Relaxed surfaces of CsSr6Nb16O32 (Pmm2)

Miller indices refer to the conventional cell with roughly a = 5.9 Å, b = 26.4 Å, c = 5.1 Å. A slab's termination, or an adsorbate's site, needn't be the most stable one. Unless it was free, the lattice is the bulk crystal's, which may come from another functional.

A (231) slab (5 Cs, 80 Nb, 160 O and 30 Sr atoms), relaxed in r2SCAN with the first 110 atoms held:
275
Lattice="11.7962 0 0 1.4765 27.4649 0 0 0 28.9597" pbc="T T F"
Nb 6.595 0.235 12.182
Nb 0.697 0.309 12.204
Nb 3.635 0.268 12.2
Nb 9.531 0.269 12.198
Nb 6.683 6.783 12.231
Sr 6.478 24.472 12.202
Nb 0.808 6.772 12.269
Nb 3.75 6.804 12.255
Nb 9.6 6.773 12.275
O 0.772 13.405 12.417
O 3.738 13.405 12.383
O 6.68 13.377 12.404
O 9.656 13.395 12.417
O 2.16 22.519 12.432
O 5.113 22.495 12.449
O 11.012 22.452 12.436
Cs 5.17 10.648 12.518
O 8.079 22.509 12.468
O 2.273 5.325 12.713
O 5.193 5.268 12.698
O 8.162 5.3 12.712
O 11.105 5.262 12.72
Sr 7.975 17.789 12.907
Nb 3.647 21.045 12.908
Nb 6.584 21.008 12.904
Nb 9.545 20.971 12.887
Nb 12.483 21.007 12.906
Sr 6.778 3.366 12.982
O 6.697 15.75 13.082
O 3.733 15.8 13.122
O 9.618 15.806 13.1
O 12.586 15.772 13.094
O 2.256 7.692 13.412
O 5.232 7.67 13.413
O 8.144 7.662 13.408
O 11.11 7.68 13.379
O 2.16 25.998 13.443
O 5.113 26.009 13.469
O 8.079 25.987 13.479
O 11.012 26.053 13.481
Sr 9.706 24.042 13.683
Sr 10.923 2.985 13.925
O 3.634 19.276 14.142
O 3.634 1 14.184
O 9.533 1.041 14.196
O 0.711 1.054 14.217
O 6.581 1.067 14.172
O 6.585 19.286 14.177
O 9.559 19.263 14.188
O 12.483 19.326 14.189
Nb 6.683 14.065 14.346
Nb 3.75 14.035 14.355
Nb 9.6 14.05 14.389
Nb 0.808 14.054 14.384
Sr 11.202 17.26 14.359
Nb 3.647 26.988 14.635
Nb 2.259 6.071 14.683
Nb 5.176 6.061 14.727
Nb 8.18 6.06 14.721
Nb 11.122 6.091 14.707
Sr 2.054 23.76 14.654
Nb 6.584 27.021 14.65
Nb 12.483 27.021 14.653
Nb 9.545 27.061 14.656
O 11.11 12.692 14.835
O 2.256 12.665 14.856
O 5.232 12.683 14.869
O 8.144 12.692 14.869
O 6.588 21.74 14.888
O 3.655 21.796 14.921
O 9.532 21.807 14.885
O 12.485 21.783 14.901
Cs 0.746 9.935 14.971
O 6.681 4.549 15.172
O 0.769 4.556 15.15
O 3.737 4.588 15.164
O 9.645 4.613 15.166
Nb 5.121 20.259 15.339
Sr 2.353 2.654 15.434
Sr 3.551 17.077 15.359
Nb 2.159 20.296 15.356
Nb 8.059 20.295 15.358
Nb 11.019 20.332 15.361
O 2.273 15.037 15.534
O 8.162 15.06 15.547
O 5.193 15.094 15.552
O 11.105 15.088 15.574
O 6.685 6.968 15.832
O 3.72 6.949 15.861
O 0.808 6.958 15.865
O 9.628 6.98 15.864
O 3.655 25.275 15.931
O 6.588 25.34 15.934
O 9.532 25.286 15.895
O 12.485 25.297 15.921
Sr 5.281 23.33 16.135
Sr 6.498 2.273 16.377
O 5.109 0.328 16.648
O 11.006 0.288 16.636
O 2.157 0.355 16.624
O 2.161 18.574 16.629
O 5.135 18.551 16.64
O 8.059 18.614 16.641
O 11.006 18.564 16.595
O 8.083 0.342 16.67
Nb 5.176 13.337 16.841
Nb 8.18 13.342 16.836
Nb 11.122 13.322 16.808
Nb 2.259 13.353 16.798
Sr 6.778 16.548 16.811
O 2.286 15.01 8.278
O 8.155 16.313 8.335
O 10.98 27.363 8.725
Sr 6.525 25.37 8.778
O 2.144 27.282 8.818
O 5.162 27.267 8.779
O 8.031 27.263 8.773
Sr 7.908 4.137 9.018
O 3.628 2.237 9.321
O 6.606 2.293 9.311
Sr 8.005 18.847 9.312
O 0.671 2.25 9.374
O 9.519 2.401 9.377
O 12.456 20.738 9.426
O 6.646 20.767 9.429
Nb 12.577 15.277 9.496
Nb 3.782 15.355 9.489
Nb 6.716 15.509 9.528
Nb 9.605 15.508 9.525
O 3.644 20.642 9.531
O 9.503 20.702 9.467
Nb 2.145 0.852 9.67
Nb 5.112 0.929 9.707
Nb 8.05 0.879 9.723
Nb 11.018 0.864 9.682
Sr 10.896 25.148 9.668
Nb 2.237 7.439 9.895
Nb 5.213 7.433 9.872
Nb 11.102 7.429 9.863
Nb 8.193 7.482 9.873
O 11.109 14.031 9.914
O 5.209 14.076 9.882
O 8.173 14.119 9.906
O 6.715 6.031 10.113
O 9.6 5.958 10.078
O 3.654 23.08 10.085
O 6.582 23.246 10.078
O 9.549 23.188 10.075
O 12.467 23.204 10.099
O 0.794 6.006 10.183
O 3.738 6.039 10.198
Sr 12.382 18.621 10.361
Nb 2.183 21.681 10.408
Nb 5.093 21.697 10.417
Nb 11.006 21.751 10.444
Sr 11.234 3.961 10.464
O 2.247 16.489 10.494
O 11.101 16.488 10.52
Nb 8.078 21.808 10.451
O 5.26 16.517 10.558
O 3.745 8.463 10.81
O 6.677 8.454 10.829
O 8.162 16.556 10.767
O 0.771 8.448 10.859
O 9.65 8.436 10.884
O 6.577 26.696 11.033
Sr 2.327 24.77 11.08
O 9.565 26.707 11.06
O 12.474 26.71 11.067
O 3.649 26.767 11.088
Sr 3.53 3.702 11.179
Cs 10.947 11.082 11.385
O 2.181 1.714 11.69
O 5.124 1.738 11.715
O 8.044 1.683 11.699
O 11.001 1.749 11.706
O 8.045 20.013 11.7
O 11.026 20.021 11.735
Sr 3.827 18.037 11.806
O 2.163 19.983 11.755
O 5.126 20.056 11.766
Nb 8.166 14.737 11.942
Nb 5.22 14.778 11.929
Nb 11.108 14.798 11.933
Nb 2.248 14.771 11.968
Nb 0.746 5.276 17.085
Nb 9.664 5.279 17.071
Sr 9.427 23.033 17.134
Nb 2.162 26.326 17.084
Nb 8.054 26.328 17.088
Nb 11.023 26.291 17.071
Nb 5.115 26.36 17.11
O 11.117 3.793 17.239
Nb 3.722 5.339 17.167
Nb 6.709 5.369 17.168
Cs 7.979 9.227 17.283
O 3.737 11.968 17.288
O 6.676 11.977 17.276
O 2.153 21.029 17.344
O 8.056 21.063 17.34
O 0.725 11.929 17.406
O 9.71 11.933 17.449
O 5.115 21.096 17.357
O 11.042 21.083 17.375
O 2.232 3.837 17.578
O 8.188 3.843 17.569
O 5.221 3.924 17.616
Sr 10.918 16.334 17.838
Nb 12.497 19.533 17.783
Nb 3.64 19.599 17.788
Nb 6.597 19.611 17.815
Nb 9.532 19.599 17.785
O 3.713 14.342 17.967
O 9.706 14.277 18.042
O 6.69 14.376 18.003
O 12.515 14.34 18.054
Sr 9.798 2.024 18.175
O 8.297 6.197 18.341
O 5.199 6.294 18.291
O 5.107 24.53 18.328
O 11.112 6.035 18.433
O 2.138 6.18 18.355
O 2.162 24.614 18.416
O 8.048 24.586 18.43
O 11.025 24.529 18.472
Sr 12.677 22.553 18.734
Sr 1.923 1.752 18.893
O 6.609 17.826 19.06
O 3.64 17.873 19.137
O 2.158 27.12 19.112
O 8.051 27.104 19.112
O 10.995 27.1 19.059
Nb 6.596 12.586 19.229
O 12.51 17.797 19.167
O 9.525 17.859 19.16
Nb 1.056 12.408 19.333
Nb 3.833 12.591 19.251
O 5.124 27.153 19.25
Nb 9.375 12.552 19.369
Sr 2.391 15.718 19.354
Nb 3.642 25.631 19.479
Nb 6.568 25.618 19.461
Nb 9.525 25.687 19.463
Nb 12.499 25.72 19.472
Nb 5.218 4.693 19.595
O 2.31 11.115 19.612
O 8.147 11.211 19.619
O 5.207 11.254 19.636
Sr 5.189 22.306 19.62
Nb 2.377 4.838 19.79
Nb 8.035 4.833 19.772
Cs 3.867 8.546 19.832
O 9.555 20.337 19.764
O 3.663 20.415 19.821
O 12.492 20.375 19.762
O 3.704 3.181 19.918
O 6.717 3.264 19.917
O 0.74 3.63 19.906
O 9.747 3.691 19.891
O 6.575 20.353 19.877
Sr 5.347 1.453 20.232
Nb 11.107 5.196 20.172
O 11.122 12.456 20.213
O 5.213 13.743 20.214
Nb 5.088 18.889 20.181
Nb 8.095 18.942 20.154
Nb 2.2 18.985 20.176
Nb 11.004 18.957 20.165
O 2.258 13.573 20.286
O 8.105 13.688 20.27
Sr 6.674 15.553 20.375
O 6.639 5.64 20.71
O 3.794 5.594 20.761
O 0.913 5.918 20.825
O 9.563 5.937 20.844

A (121) slab (3 Cs, 48 Nb, 96 O and 18 Sr atoms), relaxed in r2SCAN with the first 60 atoms held:
165
Lattice="7.8017 0 0 -1.1123 27.4821 0 0 0 28.0301" pbc="T T F"
O 2.749 0.117 11.895
O 6.157 14.636 12.048
Nb 4.487 15.862 12.033
O 3.864 21.049 11.991
O 0.591 9.098 12.429
Nb 4.418 1.275 12.572
O 2.748 2.571 12.616
O 5.613 6.398 12.658
Nb 3.913 7.759 12.733
O 6.17 17.004 12.725
Nb 5.536 22.205 12.667
O 3.866 23.502 12.707
O 6.641 27.316 12.798
O 1.065 20.768 12.886
O 3.406 14.359 12.962
Nb 1.721 15.562 12.962
O 5.604 8.814 13.323
Nb 1.641 0.972 13.479
O -0.009 2.356 13.567
O 2.825 6.165 13.575
Nb 1.142 7.5 13.608
Nb 2.757 21.898 13.571
O 3.364 16.765 13.663
O 1.1 23.289 13.66
Sr 6.027 4.13 13.82
O 3.866 27.1 13.76
O 0.591 14.067 13.884
Nb 6.75 15.311 13.914
O 6.092 20.547 13.856
Sr -0.676 25.093 13.943
Sr 1.57 18.586 14.029
Sr 1.779 4.116 14.233
O 2.812 8.524 14.281
Sr 2.878 24.981 14.328
Nb 6.648 0.732 14.426
Cs 7.251 11.212 14.421
Sr 5.124 18.374 14.385
O 4.976 2.069 14.48
O 0.019 5.86 14.494
Nb -0.039 21.663 14.518
Nb 6.178 7.251 14.552
O 0.604 16.44 14.563
O 6.094 23.003 14.573
O 1.1 26.766 14.678
O 5.604 13.824 14.789
O 3.335 20.215 14.773
Nb 3.913 15.031 14.862
O 0.061 8.265 15.201
Nb 3.87 0.503 15.353
O 2.178 1.824 15.385
O 5.061 5.649 15.426
Nb 4.986 21.429 15.445
Nb 3.405 6.949 15.489
O 5.613 16.218 15.533
O 3.296 22.754 15.485
O 6.094 26.514 15.601
Nb 1.142 14.777 15.738
O 0.519 19.964 15.697
O 2.812 13.551 15.753
O 5.048 8.013 16.135
O 6.17 16.333 7.646
O 6.131 0.964 8.416
Nb 0.129 16.692 8.435
O 1.44 15.408 8.459
O -0.548 21.838 8.528
O 5.612 9.466 8.597
Nb 7.456 2.167 8.933
O 6.155 3.551 8.995
O 1.552 17.952 9.024
Nb 0.776 23.052 9.029
O 1.048 7.452 9.101
O -0.527 24.443 9.055
Nb 7.381 8.802 9.157
O 3.341 0.911 9.269
Nb 5.18 16.354 9.3
O 4.442 21.863 9.339
Nb 4.877 2.005 9.805
O 6.157 7.213 9.848
O 0.868 9.971 9.807
O 6.618 17.814 9.822
Sr 1.567 5.239 9.938
Nb 5.993 22.925 9.891
O 3.39 3.424 9.959
Nb 4.639 8.585 10.008
O 3.967 15.044 10.027
O 4.498 24.356 10.046
O 0.56 0.717 10.07
Sr 2.694 26.191 10.121
Nb 2.202 16.313 10.184
Sr 4.811 19.698 10.218
O 1.675 21.613 10.189
Sr 5.128 5.145 10.535
Sr 6.236 26.062 10.503
O 3.932 17.462 10.62
Sr 0.584 19.473 10.56
Nb 2.218 1.842 10.715
O 0.54 3.129 10.676
O 3.37 6.979 10.682
Nb 3.326 22.776 10.802
O 1.647 24.051 10.765
Nb 1.65 8.339 10.883
Cs 2.562 12.332 10.895
O 5.531 0.372 11.015
O 1.12 14.873 11.105
O 6.626 21.294 11.11
O 3.437 9.455 11.227
Nb -0.552 16.126 11.177
Nb 7.231 1.577 11.675
O 5.531 2.878 11.687
O 0.623 6.696 11.703
Nb 6.722 7.985 11.801
O 1.167 17.313 11.773
Nb 0.54 22.5 11.768
O 6.648 23.811 11.773
Nb 1.062 0.204 16.242
O 7.165 1.491 16.321
Nb 2.188 21.139 16.336
O 2.251 5.328 16.365
Nb 0.591 6.691 16.393
O 2.789 15.903 16.417
O 0.49 22.399 16.411
O 3.297 26.19 16.49
O 5.525 19.644 16.584
Nb 6.104 14.482 16.657
O -0.01 13.21 16.793
O 2.295 7.742 17.045
Nb 4.944 27.339 17.216
O 4.438 1.262 17.323
Nb 5.585 6.403 17.302
Nb -0.622 20.762 17.317
O 5.595 22.203 17.427
O 0.542 26.01 17.4
O 7.262 5.111 17.523
O 5.047 12.997 17.474
O 0.006 15.597 17.508
O 2.8 19.463 17.504
Sr 2.642 3.122 17.554
Nb 3.502 14.179 17.574
Sr 3.977 24.055 17.694
Sr 6.186 17.49 17.822
Cs 3.942 10.127 17.939
O 4.455 4.752 18.017
Nb 2.136 27.132 18.021
O 1.632 0.989 18.146
Sr 6.249 2.982 18.065
O 7.252 7.482 18.087
O 4.971 15.475 18.078
Nb 4.377 20.608 18.111
Sr 1.985 17.193 18.195
O 2.755 21.971 18.241
Sr -0.178 23.793 18.24
Nb 2.974 6.238 18.257
O 2.276 12.583 18.35
Nb 0.908 13.779 18.431
O 0.269 19.029 18.44
O 5.82 25.58 18.371
O 4.547 7.213 18.805
Nb -0.675 26.976 18.88
O 6.789 0.744 19.028
Nb 1.6 20.4 18.97
O 1.679 4.734 19.066
O 2.218 15.023 19.085
Nb 0.392 6.184 19.191
O 0.109 21.597 19.152
O 1.791 7.219 19.712

A (221) slab (5 Cs, 80 Nb, 160 O and 30 Sr atoms), relaxed in r2SCAN with the first 135 atoms held:
275
Lattice="11.7962 0 0 -2.9478 26.8648 0 0 0 31.0766" pbc="T T F"
O 6.681 5.742 12.388
O 9.645 5.805 12.376
O -0.791 19.828 12.526
O 2.161 19.841 12.559
O 5.135 19.819 12.572
O 8.059 19.882 12.567
Sr -2.37 24.339 12.626
Sr 2.353 3.878 12.822
O 6.685 8.21 12.824
O 0.808 8.204 12.859
O 3.72 8.195 12.855
O 9.628 8.226 12.855
Sr 6.778 17.84 12.925
O 2.164 22.349 13.043
O 5.107 22.416 13.033
O -0.769 22.409 13.07
O 8.061 22.394 13.052
Nb -0.674 14.628 13.216
Nb 5.176 14.646 13.248
Nb 8.18 14.649 13.243
Nb 2.259 14.657 13.204
Nb 0.697 20.916 13.628
Nb -2.265 20.954 13.641
Nb 3.635 20.953 13.643
Nb 6.595 20.991 13.642
O 5.107 25.972 13.722
O 8.061 25.986 13.748
Sr 6.498 3.585 13.796
O 6.685 13.335 13.817
O 9.628 13.309 13.839
O -0.769 25.965 13.759
O 2.164 26.03 13.756
O 0.808 13.328 13.851
O 3.72 13.338 13.85
Sr -0.874 17.749 13.938
Sr 0.857 24.046 14.14
O 11.006 1.632 14.235
O 2.157 1.698 14.217
O 5.109 1.673 14.243
Cs 8.118 10.602 14.203
O 8.083 1.689 14.263
Nb 0.752 6.721 14.314
Nb 3.756 6.72 14.308
Nb 6.698 6.75 14.291
Nb 9.631 6.727 14.27
O 9.645 15.734 14.299
O 0.769 15.792 14.311
O 3.737 15.757 14.309
O 6.681 15.788 14.334
Nb 0.683 0.237 14.831
Nb 6.582 0.236 14.834
Nb 9.543 0.202 14.819
Nb 3.645 0.277 14.833
O 2.256 5.257 14.895
O 5.221 5.319 14.883
O 8.141 5.261 14.873
O 11.109 5.294 14.884
O 6.581 19.343 15.033
O 0.711 19.334 15.079
O 3.634 19.397 15.074
O 9.533 19.355 15.066
Sr 5.002 23.854 15.133
Sr 9.725 3.393 15.329
O 2.261 7.725 15.331
O -0.704 7.71 15.362
O 5.203 7.74 15.362
O 8.18 7.718 15.366
Sr 2.353 17.355 15.432
O -2.26 21.864 15.55
O 0.683 21.93 15.54
O 3.637 21.908 15.559
O 6.603 21.923 15.577
Nb 6.698 14.142 15.723
Nb 3.756 14.164 15.75
Nb 9.631 14.172 15.711
Nb 0.752 14.16 15.755
Nb 8.069 20.43 16.135
Nb 2.171 20.505 16.149
Nb 5.107 20.468 16.148
Nb -0.79 20.468 16.15
O 0.683 25.487 16.229
Sr 2.074 3.099 16.303
O 2.261 12.849 16.324
O 5.203 12.824 16.346
O -2.26 25.545 16.263
O 3.637 25.5 16.255
O 6.603 25.48 16.266
O 8.18 12.843 16.358
O -0.704 12.852 16.357
Sr 6.498 17.263 16.445
Sr 8.229 23.561 16.647
O 6.582 1.146 16.742
O 0.684 1.188 16.75
O 9.529 1.212 16.724
Cs 3.693 10.116 16.71
O 3.658 1.203 16.77
Nb -0.668 6.234 16.815
Nb 5.207 6.242 16.777
Nb 8.124 6.236 16.821
Nb 2.274 6.264 16.798
O 5.221 15.249 16.806
O -0.687 15.272 16.816
O 2.256 15.302 16.841
O 8.141 15.306 16.818
Nb -0.79 26.616 17.341
Nb 2.171 26.581 17.326
Nb 5.107 26.616 17.338
Nb 8.069 26.657 17.34
O 0.797 4.834 17.39
O 3.717 4.775 17.38
O 6.685 4.809 17.391
O 9.628 4.771 17.402
O 2.157 18.857 17.54
O 8.083 18.848 17.586
O -0.79 18.911 17.581
O 5.109 18.87 17.573
Sr 0.578 23.369 17.64
Sr 5.301 2.907 17.836
O 9.633 7.239 17.838
O 3.755 7.233 17.873
O 6.668 7.224 17.869
O 0.779 7.255 17.869
Sr 9.725 16.869 17.939
O 8.055 21.445 18.047
O -0.787 21.423 18.066
O 2.179 21.438 18.084
O 5.112 21.378 18.057
Nb 2.274 13.657 18.23
Nb 5.207 13.686 18.218
Nb -0.668 13.679 18.257
Nb 8.124 13.675 18.262
Nb 3.645 19.945 18.642
Nb 0.683 19.983 18.655
Nb 6.582 19.982 18.657
Nb 9.543 20.02 18.656
O 0.713 15.146 7.029
Nb -0.751 15.492 8.259
Nb 2.176 15.456 8.287
Nb 5.277 15.511 8.34
Nb 8.166 15.53 8.284
O 3.668 14.229 8.472
O 6.685 14.181 8.815
O 9.658 14.2 8.803
O 9.608 16.815 9.125
Sr 7.92 18.838 9.071
O 0.781 16.648 9.209
O 3.753 16.606 9.203
O 6.695 16.709 9.215
Cs 6.786 11.51 10.175
O 6.585 20.264 10.225
O 9.533 20.25 10.175
O 0.681 20.417 10.199
O 3.625 20.428 10.173
Sr 1.987 24.802 10.337
Sr -0.529 18.398 10.375
O 6.58 22.737 10.65
Nb 3.724 15.033 10.74
Nb 0.794 15.104 10.737
Nb 6.691 15.135 10.743
O -2.278 22.775 10.703
O 0.702 22.879 10.739
O 3.623 22.92 10.709
Nb 9.642 15.117 10.755
Nb 5.11 21.417 11.114
Nb 8.057 21.439 11.143
Nb -0.783 21.503 11.13
Nb 2.158 21.477 11.135
Sr 3.567 18.295 11.151
Sr 10.837 3.893 11.315
O 2.245 13.735 11.326
O -0.663 13.796 11.298
O 5.214 13.753 11.326
O 8.153 13.778 11.325
O 0.702 26.443 11.414
O 3.622 26.429 11.375
O -2.28 26.522 11.427
O 6.571 26.589 11.385
Sr 5.351 24.558 11.558
O 2.29 16.212 11.724
O 8.181 16.24 11.777
O -0.678 16.279 11.79
O 5.167 16.253 11.766
O 3.605 2.05 11.87
O 6.568 2.071 11.89
O 0.662 2.189 11.879
O 9.532 2.158 11.926
Nb 5.205 7.137 11.904
Nb 8.142 7.131 11.896
Nb -0.679 7.227 11.888
Nb 2.254 7.173 11.868
O 0.733 5.728 12.17
Nb 2.163 0.685 12.297
Nb 5.1 0.728 12.318
Nb 11 0.724 12.33
Nb 8.048 0.78 12.319
O 3.737 5.767 12.284
Cs 2.073 10.947 13.043
O 9.631 12.433 18.623
O 0.78 12.402 18.66
O 3.744 12.469 18.719
O 6.683 12.487 18.742
Sr 9.526 2.657 18.833
O -0.786 25.037 18.778
O 2.181 25.027 18.809
O 8.053 25.015 18.758
O 5.089 25.089 18.815
Cs -0.924 9.755 19.029
Sr 2.06 16.733 18.971
O 0.803 14.801 19.121
O 9.624 14.811 19.075
O 6.663 14.906 19.109
O 8.069 0.732 19.238
O 5.092 0.753 19.233
Nb 0.821 5.684 19.228
O 3.766 14.942 19.177
O 2.137 0.672 19.255
O 11.033 0.712 19.273
Nb 3.702 5.663 19.251
Nb 6.68 5.763 19.327
Nb 9.661 5.789 19.323
Sr 3.798 23.069 19.378
O 2.272 4.212 19.54
O 5.194 4.281 19.818
Nb -2.253 26.128 19.818
Nb 0.675 26.175 19.846
Nb 6.578 26.171 19.847
Nb 3.634 26.251 19.84
O 11.153 4.304 19.875
O 8.181 4.391 19.914
O 9.517 18.422 20.048
O 0.702 18.4 20.137
O 6.56 18.393 20.129
O 3.67 18.329 20.209
Sr 7.954 22.91 20.179
O 8.157 6.798 20.344
O -0.538 6.719 20.407
O 5.063 6.671 20.428
Sr 5.391 16.217 20.398
O 2.269 6.555 20.513
O 3.624 20.932 20.559
O 6.595 20.949 20.603
O 0.68 20.959 20.562
Sr 0.972 2.562 20.671
O -2.235 20.996 20.701
Nb -0.8 19.485 21.059
Nb 8.078 19.501 21.059
Nb 2.165 19.567 21.085
Nb 5.108 19.575 21.077
O 0.688 24.6 21.304
O 3.611 24.648 21.28
O 6.579 24.578 21.316
Sr 4.865 2.409 21.368
O -2.236 24.487 21.384
O 0.658 0.262 21.731
O 3.62 0.307 21.789
O 9.516 0.281 21.788
Nb 8.177 5.379 21.818
Sr -0.5 22.594 21.845
O 6.593 0.363 21.873
Nb 11.002 5.515 21.972
Nb 5.329 5.59 22.04
O 0.913 4.386 22.217
O 3.706 4.36 22.208
Nb 5.095 25.72 22.25
O 6.648 3.911 22.26
O 9.671 3.971 22.255
Nb 2.263 5.925 22.334
Nb 8.067 25.749 22.263
Nb -0.804 25.781 22.275
Nb 2.159 25.751 22.263
Sr 8.29 2.217 22.72
O 9.611 6.393 22.834
O 6.768 6.352 22.922
O 0.71 6.723 22.917
O 3.844 6.707 22.958
